Relaxed crystal structures

In3Al11O18 (R32), relaxed in r2SCAN+rVV10:
{"group": "R32", "cell": {"a": 5.609, "c": 41.365}, "sites": [["In", "9d", 0.6638, 0, 0], ["Al", "3b", 0, 0, 0.5], ["Al", "6c", 0, 0, 0.0726], ["Al", "6c", 0, 0, 0.1531], ["Al", "18f", 0.0019, 0.5007, 0.8915], ["O", "6c", 0, 0, 0.0303], ["O", "6c", 0, 0, 0.1967], ["O", "6c", 0, 0, 0.4227], ["O", "18f", 0.0042, 0.5024, 0.4211], ["O", "18f", 0.0197, 0.5098, 0.1938]]}

Ga7Al7O18 (R32), relaxed in r2SCAN+rVV10:
{"group": "R32", "cell": {"a": 5.649, "c": 41.809}, "sites": [["Ga", "9d", 0.6904, 0, 0], ["Al", "3b", 0, 0, 0.5], ["Ga", "6c", 0, 0, 0.0721], ["Ga", "6c", 0, 0, 0.1531], ["Al", "18f", 0.0004, 0.5001, 0.8917], ["O", "6c", 0, 0, 0.0279], ["O", "6c", 0, 0, 0.1978], ["O", "6c", 0, 0, 0.4226], ["O", "18f", 0.0123, 0.5063, 0.4212], ["O", "18f", 0.0282, 0.5141, 0.1943]]}

Ga3Al11O18 (R32), no spin, relaxed in r2SCAN+rVV10:
{"group": "R32", "cell": {"a": 5.583, "c": 41.072}, "sites": [["Ga", "9d", 0.6879, 0, 0], ["Al", "3b", 0, 0, 0.5], ["Al", "6c", 0, 0, 0.0718], ["Al", "6c", 0, 0, 0.1531], ["Al", "18f", 0.0018, 0.5007, 0.892], ["O", "6c", 0, 0, 0.0287], ["O", "6c", 0, 0, 0.1971], ["O", "6c", 0, 0, 0.422], ["O", "18f", 0.0043, 0.5024, 0.4203], ["O", "18f", 0.0195, 0.5097, 0.194]]}

K3Al11O18 (C2), relaxed in r2SCAN+rVV10:
{"group": "C2", "cell": {"a": 9.661, "b": 5.578, "c": 13.681, "beta": 90.76}, "sites": [["K", "4c", 0.6669, 0.93, 0.4018], ["K", "2b", 0, 0.8715, 0.5], ["Al", "2a", 0, -0.0175, 0], ["Al", "4c", 0.8359, -0.0155, 0.1757], ["Al", "4c", 0.0867, 0.2347, 0.1739], ["Al", "4c", 0.0874, 0.7327, 0.1764], ["Al", "4c", 0.3342, -0.0148, 0.0424], ["Al", "4c", 0.3391, -0.0138, 0.2947], ["O", "4c", 0.1579, -0.0165, 0.0823], ["O", "4c", 0.9231, 0.2188, 0.0823], ["O", "4c", 0.9237, 0.7498, 0.0824], ["O", "4c", 0.5063, -0.0177, 0.2389], ["O", "4c", 0.7535, 0.2295, 0.2419], ["O", "4c", 0.7535, 0.7346, 0.2367], ["O", "4c", 0.6685, -0.0142, 0.0901], ["O", "4c", 0.0046, -0.0156, 0.2353], ["O", "4c", 0.3439, 0.02, 0.4181]]}

Cs3Al11O18 (P-3m1), relaxed in r2SCAN+rVV10:
{"group": "P-3m1", "cell": {"a": 5.592, "c": 14.444}, "sites": [["Cs", "2d", "2/3", "1/3", 0.3972], ["Cs", "1b", 0, 0, 0.5], ["Al", "1a", 0, 0, 0], ["Al", "6i", 0.8327, 0.1673, 0.1658], ["Al", "2d", "1/3", "2/3", 0.0404], ["Al", "2d", "1/3", "2/3", 0.2794], ["O", "6i", 0.1562, 0.8438, 0.0778], ["O", "6i", 0.5011, 0.4989, 0.2258], ["O", "2d", "2/3", "1/3", 0.0853], ["O", "2c", 0, 0, 0.2225], ["O", "2d", "1/3", "2/3", 0.398]]}

Cs3Al11O18 (P-3m1), relaxed in r2SCAN:
{"group": "P-3m1", "cell": {"a": 5.603, "c": 14.541}, "sites": [["Cs", "2d", "2/3", "1/3", 0.396], ["Cs", "1b", 0, 0, 0.5], ["Al", "1a", 0, 0, 0], ["Al", "6i", 0.8326, 0.1674, 0.1649], ["Al", "2d", "1/3", "2/3", 0.04], ["Al", "2d", "1/3", "2/3", 0.278], ["O", "6i", 0.1563, 0.8437, 0.0773], ["O", "6i", 0.5011, 0.4989, 0.2248], ["O", "2d", "2/3", "1/3", 0.085], ["O", "2c", 0, 0, 0.2208], ["O", "2d", "1/3", "2/3", 0.396]]}

Rb3Al11O18 (P-3m1), relaxed in r2SCAN+rVV10:
{"group": "P-3m1", "cell": {"a": 5.575, "c": 14.021}, "sites": [["Rb", "2d", "2/3", "1/3", 0.3999], ["Rb", "1b", 0, 0, 0.5], ["Al", "1a", 0, 0, 0], ["Al", "6i", 0.8326, 0.1674, 0.171], ["Al", "2d", "1/3", "2/3", 0.0414], ["Al", "2d", "1/3", "2/3", 0.2879], ["O", "6i", 0.1562, 0.8438, 0.0803], ["O", "6i", 0.5014, 0.4986, 0.2332], ["O", "2d", "2/3", "1/3", 0.0879], ["O", "2c", 0, 0, 0.2298], ["O", "2d", "1/3", "2/3", 0.4096]]}

Rb5Al13O22 (R3), relaxed in r2SCAN+rVV10:
{"group": "R3", "cell": {"a": 5.573, "c": 55.774}, "sites": [["Rb", "3a", 0, 0, 0.4334], ["Rb", "3a", 0, 0, 0.116], ["Rb", "3a", 0, 0, 0.1791], ["Rb", "3a", 0, 0, 0.8689], ["Rb", "3a", 0, 0, 0.5655], ["Al", "3a", 0, 0, -0.0007], ["Al", "3a", 0, 0, 0.6762], ["Al", "3a", 0, 0, 0.3221], ["Al", "3a", 0, 0, 0.7377], ["Al", "3a", 0, 0, 0.2597], ["Al", "3a", 0, 0, 0.8009], ["Al", "3a", 0, 0, 0.489], ["Al", "9b", 0.1673, 0.8327, 0.0422], ["Al", "9b", 0.8325, 0.1675, 0.9562], ["O", "9b", 0.8435, 0.1565, 0.0199], ["O", "9b", 0.1561, 0.8439, 0.9795], ["O", "9b", 0.4979, 0.5021, 0.0583], ["O", "9b", 0.5004, 0.4996, 0.941], ["O", "9b", 0.5685, 0.5724, 0.143], ["O", "3a", 0, 0, 0.355], ["O", "3a", 0, 0, 0.644], ["O", "3a", 0, 0, 0.0574], ["O", "3a", 0, 0, 0.9419], ["O", "3a", 0, 0, 0.7684], ["O", "3a", 0, 0, 0.2292], ["O", "3a", 0, 0, 0.5197]]}

Rb3Al11O18 (P21/m), relaxed in r2SCAN+rVV10:
{"group": "P2_1/m", "cell": {"a": 9.65, "b": 5.588, "c": 14.104, "beta": 93.95}, "sites": [["Rb", "2e", 0.0484, 0.25, 0.408], ["Rb", "2e", 0.3507, 0.25, 0.5944], ["Rb", "2e", 0.6921, 0.25, 0.5703], ["Al", "2e", 0.0534, 0.25, 0.7165], ["Al", "2e", 0.0789, 0.25, 0.9583], ["Al", "2e", 0.4207, 0.25, 0.0409], ["Al", "2e", 0.4454, 0.25, 0.2895], ["Al", "2e", 0.564, 0.25, 0.8288], ["Al", "2e", 0.7494, 0.25, -0.0003], ["Al", "2e", 0.9348, 0.25, 0.1684], ["Al", "4f", 0.1844, 0.0027, 0.1703], ["Al", "4f", 0.3166, 0.0003, 0.8289], ["O", "2e", 0.0388, 0.25, 0.5961], ["O", "2e", 0.0932, 0.25, 0.0869], ["O", "2e", 0.2276, 0.25, 0.7689], ["O", "2e", 0.2721, 0.25, 0.2334], ["O", "2e", 0.4084, 0.25, 0.9118], ["O", "2e", 0.4526, 0.25, 0.4107], ["O", "2e", 0.6013, 0.25, 0.0806], ["O", "2e", 0.7266, 0.25, 0.7715], ["O", "2e", 0.7741, 0.25, 0.2283], ["O", "2e", 0.8975, 0.25, 0.9201], ["O", "4f", 0.0242, 0.0026, 0.2303], ["O", "4f", 0.1642, 0.5158, 0.9205], ["O", "4f", 0.3373, 0.5156, 0.0804], ["O", "4f", 0.4752, 0.0033, 0.7651]]}

Cs3Al11O18 (P21/m), relaxed in r2SCAN+rVV10:
{"group": "P2_1/m", "cell": {"a": 9.689, "b": 5.597, "c": 14.585, "beta": 92.74}, "sites": [["Cs", "2e", 0.0349, 0.25, 0.4075], ["Cs", "2e", 0.357, 0.25, 0.5939], ["Cs", "2e", 0.7167, 0.25, 0.5825], ["Al", "2e", 0.0625, 0.25, 0.7269], ["Al", "2e", 0.0804, 0.25, 0.9595], ["Al", "2e", 0.4197, 0.25, 0.0395], ["Al", "2e", 0.4356, 0.25, 0.2791], ["Al", "2e", 0.5694, 0.25, 0.835], ["Al", "2e", 0.7494, 0.25, 0.0001], ["Al", "2e", 0.9292, 0.25, 0.163], ["Al", "4f", 0.1787, 0.003, 0.1637], ["Al", "4f", 0.3225, 0.0003, 0.8345], ["O", "2e", 0.0502, 0.25, 0.61], ["O", "2e", 0.0901, 0.25, 0.0838], ["O", "2e", 0.2347, 0.25, 0.7768], ["O", "2e", 0.2645, 0.25, 0.2246], ["O", "2e", 0.4113, 0.25, 0.9147], ["O", "2e", 0.4352, 0.25, 0.3962], ["O", "2e", 0.5988, 0.25, 0.078], ["O", "2e", 0.7342, 0.25, 0.7807], ["O", "2e", 0.7669, 0.25, 0.2205], ["O", "2e", 0.9003, 0.25, 0.9232], ["O", "4f", 0.0173, 0.0025, 0.2225], ["O", "4f", 0.1666, 0.5158, 0.923], ["O", "4f", 0.3345, 0.5154, 0.0771], ["O", "4f", 0.4832, 0.0028, 0.7736]]}

Rb3Al11O18 (C2/m), relaxed in r2SCAN+rVV10:
{"group": "I2/m", "cell": {"a": 9.65, "b": 5.589, "c": 28.204, "beta": 94}, "sites": [["Rb", "4i", 0.2991, 0, 0.204], ["Rb", "4i", 0.3999, 0, 0.7028], ["Rb", "4i", 0.0585, 0, 0.7149], ["Al", "2a", 0, 0, 0], ["Al", "2c", 0.5, 0.5, 0], ["Al", "4i", 0.6973, 0, 0.6417], ["Al", "4i", 0.6714, 0, 0.5203], ["Al", "4i", 0.6705, 0, 0.0211], ["Al", "4i", 0.6957, 0, 0.1449], ["Al", "4i", 0.186, 0, 0.5857], ["Al", "4i", 0.1853, 0, 0.0841], ["Al", "8j", 0.4347, 0.2473, 0.0851], ["Al", "8j", 0.9335, 0.2503, 0.0856], ["O", "4i", 0.7122, 0, 0.7019], ["O", "4i", 0.3436, 0, 0.0433], ["O", "4i", 0.5229, 0, 0.6155], ["O", "4i", 0.5223, 0, 0.1168], ["O", "4i", 0.3415, 0, 0.5443], ["O", "4i", 0.7029, 0, 0.2055], ["O", "4i", 0.8516, 0, 0.0406], ["O", "4i", 0.0234, 0, 0.6144], ["O", "4i", 0.0248, 0, 0.114], ["O", "4i", 0.8525, 0, 0.5397], ["O", "8j", 0.2747, 0.2473, 0.1151], ["O", "8j", 0.0867, 0.2343, 0.0395], ["O", "8j", 0.5867, 0.2658, 0.0404], ["O", "8j", 0.7751, 0.2533, 0.1176]]}

Rb3Al11O18 (Cm), relaxed in r2SCAN+rVV10:
{"group": "Cm", "cell": {"a": 9.657, "b": 5.577, "c": 14.02, "beta": 90.22}, "sites": [["Rb", "2a", 0.3837, 0, 0.3964], ["Rb", "2a", 0.0618, 0, 0.4952], ["Rb", "2a", 0.7159, 0, 0.5964], ["Al", "2a", 0.0399, 0, -0.0036], ["Al", "2a", 0.2081, 0, 0.1678], ["Al", "2a", 0.8714, 0, 0.8259], ["Al", "4b", 0.9569, 0.2509, 0.1672], ["Al", "4b", 0.1222, 0.2512, 0.8251], ["Al", "2a", 0.7062, 0, 0.0378], ["Al", "2a", 0.3724, 0, 0.9549], ["Al", "2a", 0.7076, 0, 0.2842], ["Al", "2a", 0.3707, 0, 0.7084], ["O", "2a", 0.8837, 0, 0.0767], ["O", "2a", 0.1952, 0, 0.916], ["O", "4b", 0.1182, 0.2342, 0.0768], ["O", "4b", 0.9611, 0.2345, 0.9161], ["O", "2a", 0.5399, 0, 0.2286], ["O", "2a", 0.5401, 0, 0.7621], ["O", "4b", 0.292, 0.2477, 0.23], ["O", "4b", 0.7879, 0.2479, 0.7638], ["O", "2a", 0.3731, 0, 0.0843], ["O", "2a", 0.7053, 0, 0.9085], ["O", "2a", 0.0409, 0, 0.2262], ["O", "2a", 1.0382, 0, 0.7667], ["O", "2a", 0.7022, 0, 0.4058], ["O", "2a", 0.3624, 0, 0.5869]]}
